Relaxed crystal structures

VSb (Cmcm), no spin, relaxed in r2SCAN:
{"group": "Cmcm", "cell": {"a": 4.226, "b": 6.745, "c": 5.572}, "sites": [["V", "4a", 0, 0, 0], ["Sb", "4c", 0, 0.348, 0.25]]}

IrB (P63/mmc), no spin, relaxed in r2SCAN:
{"group": "P6_3/mmc", "cell": {"a": 3.032, "c": 5.447}, "sites": [["Ir", "2a", 0, 0, 0], ["B", "2c", "1/3", "2/3", 0.25]]}

RhB (P63/mmc), no spin, relaxed in r2SCAN:
{"group": "P6_3/mmc", "cell": {"a": 2.959, "c": 5.52}, "sites": [["Rh", "2a", 0, 0, 0], ["B", "2c", "1/3", "2/3", 0.25]]}
